Relaxed structures: P63/mmc Ti3Al(0001) on P-3m1 Ho2O2Se(0001)

4 cells of Ti3Al(0001) on 9 of Ho2O2Se(0001), with [1-210] along [11-20]; the film is strained by −1.0% and −1.0% in the plane and +0.6% along its normal. The learned potential PET-MAD placed the film on the substrate, for up to three pairs of terminations. DFT then relaxed up to 6 Å on each side of the interface, with the rest of the substrate held and the rest of the film rigid, and the same atoms of each slab alone.

The interface (20 Al, 54 Ho, 54 O, 27 Se and 60 Ti atoms), relaxed in r2SCAN+rVV10:
215
Lattice="11.369 0 0 -5.6845 9.8459 0 0 0 43.2" pbc="T T F"
O 0 2.188 6.574
O 3.79 2.188 6.574
O 7.579 2.188 6.574
O -1.895 5.47 6.574
O 1.895 5.47 6.574
O 5.684 5.47 6.574
O -3.79 8.752 6.574
O 0 8.752 6.574
O 3.79 8.752 6.574
Ho 1.893 1.093 7.15
Ho 5.683 1.093 7.15
Ho 9.473 1.093 7.15
Ho -0.001 4.375 7.15
Ho 3.788 4.375 7.15
Ho 7.578 4.375 7.15
Ho -1.896 7.657 7.15
Ho 1.894 7.657 7.15
Ho 5.683 7.657 7.15
Se -0.001 0.002 9.149
Se 3.789 0.002 9.149
Se 7.579 0.002 9.149
Se -1.895 3.284 9.149
Se 1.894 3.284 9.149
Se 5.684 3.284 9.149
Se -3.79 6.566 9.149
Se -0.001 6.566 9.149
Se 3.789 6.566 9.149
Ho -0.004 2.187 11.149
Ho 3.786 2.187 11.149
Ho 7.575 2.187 11.149
Ho -1.899 5.468 11.149
Ho 1.891 5.468 11.149
Ho 5.681 5.468 11.149
Ho -3.794 8.75 11.149
Ho -0.004 8.75 11.149
Ho 3.786 8.75 11.149
O 1.895 1.094 11.731
O 5.684 1.094 11.731
O 9.474 1.094 11.731
O 0 4.376 11.731
O 3.79 4.376 11.731
O 7.579 4.376 11.731
O -1.895 7.658 11.731
O 1.895 7.658 11.731
O 5.684 7.658 11.731
O 0 2.188 13.422
O 3.79 2.188 13.422
O 7.579 2.188 13.422
O -1.895 5.47 13.422
O 1.895 5.47 13.422
O 5.685 5.47 13.422
O -3.79 8.752 13.422
O 0 8.752 13.422
O 3.79 8.752 13.422
Ho 1.895 1.094 13.984
Ho 5.684 1.094 13.984
Ho 9.474 1.094 13.984
Ho 0 4.376 13.984
Ho 3.79 4.376 13.984
Ho 7.579 4.376 13.984
Ho -1.895 7.658 13.984
Ho 1.895 7.658 13.984
Ho 5.684 7.658 13.984
Se 0 0 15.949
Se 3.79 0 15.949
Se 7.579 0 15.949
Se -1.895 3.282 15.949
Se 1.895 3.282 15.949
Se 5.685 3.282 15.949
Se -3.79 6.564 15.949
Se 0 6.564 15.949
Se 3.79 6.564 15.949
Ho 0 2.188 17.913
Ho 3.79 2.188 17.913
Ho 7.579 2.188 17.913
Ho -1.895 5.47 17.913
Ho 1.895 5.47 17.913
Ho 5.685 5.47 17.913
Ho -3.79 8.752 17.913
Ho 0 8.752 17.913
Ho 3.79 8.752 17.913
O 1.895 1.094 18.475
O 5.684 1.094 18.475
O 9.474 1.094 18.475
O 0 4.376 18.475
O 3.79 4.376 18.475
O 7.579 4.376 18.475
O -1.895 7.658 18.475
O 1.895 7.658 18.475
O 5.684 7.658 18.475
O 0 2.188 20.166
O 3.79 2.188 20.166
O 7.579 2.188 20.166
O -1.895 5.47 20.166
O 1.895 5.47 20.166
O 5.685 5.47 20.166
O -3.79 8.752 20.166
O 0 8.752 20.166
O 3.79 8.752 20.166
Ho 1.895 1.102 20.727
Ho 5.689 1.097 20.713
Ho 9.47 1.097 20.714
Ho 0.009 4.381 20.731
Ho 3.782 4.381 20.731
Ho 7.58 4.371 20.713
Ho 1.895 7.648 20.731
Ho -1.888 7.654 20.727
Ho 5.678 7.654 20.728
Se 3.861 0.04 22.617
Se 11.304 0.038 22.617
Se 7.581 6.485 22.617
Se -1.831 3.317 22.688
Se 5.626 3.317 22.69
Se 1.898 9.775 22.689
Se 1.897 3.326 22.8
Se 0.041 6.541 22.798
Se 3.749 6.539 22.806
Ho -3.782 8.751 24.335
Ho 7.585 2.187 24.352
Ho 0.005 2.103 24.703
Ho 3.793 2.107 24.706
Ho -1.961 5.512 24.703
Ho 1.887 5.464 24.745
Ho 5.76 5.513 24.706
Ho -0.064 8.791 24.704
Ho 3.867 8.793 24.705
O 1.901 0.954 25.018
O -2.006 7.728 25.015
O 5.81 7.729 25.019
O 5.957 1.246 25.524
O 9.221 1.248 25.51
O 7.59 4.069 25.52
O -0.763 3.93 25.921
O 4.585 3.924 25.933
O 1.905 8.563 25.931
Ti 7.595 0.555 27.042
Ti 1.909 0.769 26.992
Ti 6.178 3.009 27.039
Ti 9.009 3.007 27.037
Ti -2.167 7.824 26.991
Ti 5.979 7.821 26.991
Al 4.717 0.526 27.262
Al 10.474 0.526 27.271
Al 7.595 5.514 27.267
Ti 0.53 3.078 27.444
Ti -0.853 5.474 27.443
Ti 0.525 7.864 27.447
Ti 3.288 3.076 27.45
Ti 4.673 5.472 27.452
Ti 3.293 7.866 27.451
Al 1.912 5.471 27.566
Al 7.596 2.189 29.429
Ti -0.974 2.165 29.516
Ti 4.799 2.164 29.515
Ti -2.395 4.626 29.515
Ti 6.218 4.624 29.517
Ti 0.489 9.621 29.516
Ti 3.331 9.623 29.519
Al 1.909 2.14 29.611
Ti -3.774 7.084 29.574
Al -0.975 7.136 29.61
Al 4.795 7.136 29.612
Ti -5.221 9.587 29.574
Ti -2.328 9.59 29.572
Ti 0.502 4.659 29.664
Ti 3.322 4.654 29.667
Ti 1.912 7.097 29.665
Al 4.752 0.548 31.888
Al 10.437 0.548 31.888
Ti 1.906 0.577 31.888
Ti 7.59 0.577 31.888
Ti 0.518 2.999 31.889
Ti 3.307 2.991 31.888
Ti 6.203 2.999 31.889
Ti 8.991 2.991 31.888
Ti -0.936 5.5 31.888
Al 1.91 5.471 31.888
Ti 4.748 5.5 31.888
Al 7.594 5.471 31.888
Ti -2.324 7.922 31.889
Ti 0.464 7.914 31.888
Ti 3.361 7.922 31.889
Ti 6.149 7.914 31.888
Ti -0.93 2.168 34.24
Al 1.911 2.192 34.182
Ti 4.754 2.168 34.24
Al 7.595 2.192 34.182
Ti -2.374 4.666 34.239
Ti 0.507 4.666 34.238
Ti 3.311 4.666 34.239
Ti 6.191 4.666 34.238
Ti -3.772 7.091 34.24
Al -0.932 7.115 34.182
Ti 1.912 7.091 34.24
Al 4.753 7.115 34.182
Ti -5.216 9.589 34.239
Ti -2.335 9.589 34.238
Ti 0.468 9.589 34.239
Ti 3.349 9.589 34.238
Ti 1.912 0.636 36.474
Ti 7.596 0.636 36.474
Ti 0.574 2.958 36.478
Ti 3.251 2.959 36.481
Ti 6.258 2.958 36.478
Ti 8.935 2.959 36.481
Ti -0.93 5.559 36.474
Ti 4.754 5.559 36.474
Ti -2.268 7.881 36.478
Ti 0.409 7.882 36.481
Ti 3.416 7.881 36.478
Ti 6.093 7.882 36.481
Al 4.753 0.543 36.582
Al 10.438 0.543 36.582
Al 1.911 5.466 36.582
Al 7.595 5.466 36.582

The strained slab of P63/mmc Ti3Al(0001) alone (20 Al and 60 Ti atoms), relaxed in r2SCAN+rVV10:
80
Lattice="11.369 0 0 -5.6845 9.8459 0 0 0 22.4" pbc="T T F"
Al 4.765 0.545 6.516
Al 10.45 0.545 6.516
Al 1.923 5.468 6.517
Al 7.607 5.468 6.516
Ti 1.924 0.591 6.625
Ti 7.609 0.59 6.626
Ti 0.545 2.982 6.614
Ti 3.304 2.983 6.625
Ti 6.229 2.982 6.615
Ti 8.988 2.983 6.625
Ti -0.919 5.513 6.625
Ti 4.766 5.513 6.625
Ti -2.297 7.905 6.615
Ti 0.461 7.906 6.625
Ti 3.387 7.906 6.614
Ti 6.145 7.905 6.625
Ti -0.921 2.159 8.849
Ti 4.763 2.159 8.849
Ti -2.366 4.661 8.85
Ti 0.524 4.664 8.849
Ti 3.318 4.661 8.85
Ti 6.209 4.664 8.849
Ti -3.764 7.082 8.849
Ti 1.921 7.082 8.849
Ti -5.208 9.584 8.85
Ti -2.318 9.587 8.849
Ti 0.476 9.584 8.85
Ti 3.367 9.587 8.849
Al 1.921 2.187 8.893
Al 7.606 2.187 8.894
Al -0.921 7.109 8.893
Al 4.763 7.11 8.893
Al 4.765 0.545 11.2
Al 10.449 0.545 11.2
Ti 1.919 0.574 11.2
Ti 7.603 0.574 11.2
Ti 0.531 2.995 11.201
Ti 3.319 2.988 11.2
Ti 6.216 2.995 11.201
Ti 9.004 2.988 11.2
Ti -0.924 5.497 11.2
Al 1.923 5.468 11.2
Ti 4.761 5.497 11.2
Al 7.607 5.468 11.2
Ti -2.311 7.918 11.201
Ti 0.477 7.911 11.2
Ti 3.374 7.918 11.201
Ti 6.162 7.911 11.2
Al 1.923 2.188 13.495
Al 7.608 2.188 13.495
Al -0.919 7.111 13.495
Al 4.766 7.111 13.495
Ti -0.917 2.165 13.552
Ti 4.767 2.165 13.552
Ti -2.361 4.662 13.551
Ti 0.52 4.663 13.55
Ti 3.323 4.662 13.551
Ti 6.204 4.663 13.55
Ti -3.76 7.088 13.552
Ti 1.925 7.088 13.552
Ti -5.203 9.585 13.551
Ti -2.322 9.586 13.55
Ti 0.481 9.585 13.551
Ti 3.362 9.586 13.55
Ti 1.925 0.632 15.787
Ti 7.609 0.632 15.787
Ti 0.587 2.954 15.79
Ti 3.264 2.956 15.793
Ti 6.271 2.954 15.79
Ti 8.948 2.956 15.793
Ti -0.918 5.555 15.787
Ti 4.767 5.555 15.787
Ti -2.256 7.877 15.79
Ti 0.422 7.879 15.793
Ti 3.429 7.877 15.79
Ti 6.106 7.879 15.793
Al 4.766 0.54 15.893
Al 10.45 0.54 15.893
Al 1.924 5.463 15.893
Al 7.608 5.463 15.893
